Relaxed crystal structures

K4Mo2O6S2·3H2O (C2/c), relaxed in r2SCAN:
{"group": "C2/c", "cell": {"a": 9.871, "b": 8.353, "c": 18.488, "beta": 99.35}, "sites": [["K", "8f", 0.068, 0.1944, 0.0611], ["K", "8f", 0.2068, 0.0133, 0.7863], ["Mo", "8f", 0.0757, 0.3844, 0.8794], ["O", "4e", 0, 0.2096, 0.25], ["O", "8f", 0.0201, 0.4423, 0.1493], ["O", "8f", 0.1628, 0.41, 0.9693], ["O", "8f", 0.1947, 0.1154, 0.4288], ["O", "8f", 0.1992, 0.3432, 0.824], ["H", "8f", 0.0041, 0.2843, 0.2096], ["H", "8f", 0.2382, 0.3033, 0.5787], ["H", "8f", 0.2453, 0.0451, 0.4661], ["S", "8f", 0.0646, 0.1729, 0.6235]]}

K2MoO4 (C2/m), relaxed in r2SCAN:
{"group": "C2/m", "cell": {"a": 12.345, "b": 6.05, "c": 7.506, "beta": 115.44}, "sites": [["Mo", "4i", 0.1749, 0, 0.225], ["K", "4i", 0.5095, 0, 0.2352], ["K", "4i", 0.8438, 0, 0.2524], ["O", "4i", 0.3309, 0, 0.3821], ["O", "4i", 0.0866, 0, 0.3587], ["O", "8j", 0.1422, 0.2385, 0.0747]]}

MoO3·H2O (P-1), relaxed in r2SCAN:
{"group": "P-1", "cell": {"a": 7.667, "b": 3.683, "c": 6.711, "alpha": 109.06, "beta": 114.62, "gamma": 92.98}, "sites": [["Mo", "2i", 0.7959, 0.1988, 0.9533], ["O", "2i", 0.1276, 0.3017, 0.0617], ["O", "2i", 0.5472, 0.0906, 0.7914], ["O", "2i", 0.8337, 0.3641, 0.2386], ["O", "2i", 0.8011, -0.0187, 0.5921], ["H", "2i", 0.6825, -0.0331, 0.4534], ["H", "2i", 0.8571, 0.7643, 0.5352]]}

K2MoO3S (C2/m), relaxed in r2SCAN:
{"group": "C2/m", "cell": {"a": 12.941, "b": 6.144, "c": 7.615, "beta": 109.22}, "sites": [["Mo", "4i", 0.1497, 0, 0.2092], ["K", "4i", 0.4921, 0, 0.2047], ["K", "4i", 0.8264, 0, 0.2651], ["S", "4i", 0.3189, 0, 0.418], ["O", "4i", 0.0506, 0, 0.3195], ["O", "8j", 0.1344, 0.2341, 0.07]]}

K2MoO3(SO4) (Cc), relaxed in r2SCAN:
{"group": "Cc", "cell": {"a": 13.013, "b": 7.532, "c": 7.359, "beta": 91.75}, "sites": [["K", "4a", 0.355, 0.1492, 0.155], ["K", "4a", 0.6575, 0.1308, 0.3832], ["Mo", "4a", 0.0952, 0.1638, 0.382], ["S", "4a", 0.8884, 0.1834, 0.1405], ["O", "4a", 0.9793, 0.0741, 0.2387], ["O", "4a", 0.0556, 0.2984, 0.5578], ["O", "4a", 0.168, 0.2968, 0.2444], ["O", "4a", 0.1704, -0.008, 0.4666], ["O", "4a", 0.9364, 0.2892, 1.0004], ["O", "4a", 0.8447, 0.2944, 0.2817], ["O", "4a", 0.8186, 0.0472, 0.0723]]}

KMoO3(OH) (P212121), relaxed in r2SCAN:
{"group": "P2_12_12_1", "cell": {"a": 7.777, "b": 7.434, "c": 7.43}, "sites": [["K", "4a", 0.0763, 0.7137, 0.6114], ["Mo", "4a", 0.0664, 0.7171, 0.106], ["O", "4a", 0.2252, 0.8247, 0.2679], ["O", "4a", 0.8798, 0.6636, 0.2286], ["O", "4a", 0.1395, 0.5209, 1.0071], ["O", "4a", 1.0158, 0.8703, 0.9395], ["H", "4a", 0.2007, 0.9562, 0.2782]]}

KMoO3(OH) (P21/c), relaxed in r2SCAN:
{"group": "P2_1/n", "cell": {"a": 7.762, "b": 7.838, "c": 7.376, "beta": 103.46}, "sites": [["K", "4e", 0.2172, 0.2206, 0.1015], ["Mo", "4e", 0.2428, 0.2167, 0.5928], ["O", "4e", 0.1668, 0.0581, 0.4318], ["O", "4e", 0.3301, 0.3801, 0.4847], ["O", "4e", 0.4327, 0.126, 0.7733], ["O", "4e", 0.0814, 0.2971, 0.7056], ["H", "4e", 0.433, 0.9978, 0.7864]]}

KMoO3(OH) (P43), relaxed in r2SCAN:
{"group": "P4_3", "cell": {"a": 5.691, "c": 13.031}, "sites": [["K", "4a", 0.2986, 0.244, 0], ["Mo", "4a", 0.7545, 0.7266, 0.0092], ["O", "4a", 0.9798, 0.8795, 0.0941], ["O", "4a", 0.5118, 0.6247, 0.0757], ["O", "4a", 0.8878, 0.4989, 0.9431], ["O", "4a", 0.6666, 0.9399, 0.9198], ["H", "4a", 0.9545, 0.045, 0.1129]]}

K5Mo3O11(OH) (P-1), relaxed in r2SCAN:
{"group": "P-1", "cell": {"a": 15.944, "b": 6.17, "c": 7.696, "alpha": 93.59, "beta": 109.99, "gamma": 90.45}, "sites": [["K", "2i", 0.0714, 0.7494, 0.4437], ["K", "2i", 0.2136, 0.2901, 0.849], ["K", "2i", 0.3292, 0.7762, 0.785], ["K", "2i", 0.3039, 0.732, 0.3245], ["K", "2i", 0.4303, 0.2359, 0.2751], ["Mo", "2i", 0.0866, 0.7556, 0.9002], ["Mo", "2i", 0.1858, 0.2446, 0.3616], ["Mo", "2i", 0.4505, 0.2519, 0.7445], ["O", "2i", 0.2036, 0.7662, 0.9623], ["O", "2i", 0.0678, 0.7088, 0.1033], ["O", "2i", 0.0687, 0.0438, 0.8089], ["O", "2i", 0.0607, 0.5342, 0.7365], ["O", "2i", 0.0717, 0.2124, 0.2221], ["O", "2i", 0.2537, 0.26, 0.222], ["O", "2i", 0.2054, 0.4836, 0.5112], ["O", "2i", 0.2142, 0.0224, 0.504], ["O", "2i", 0.5677, 0.2558, 0.8567], ["O", "2i", 0.3928, 0.2374, 0.9043], ["O", "2i", 0.4218, 0.4863, 0.6169], ["O", "2i", 0.4218, 0.0159, 0.5913], ["H", "2i", 0.0313, 0.1293, 0.8634]]}
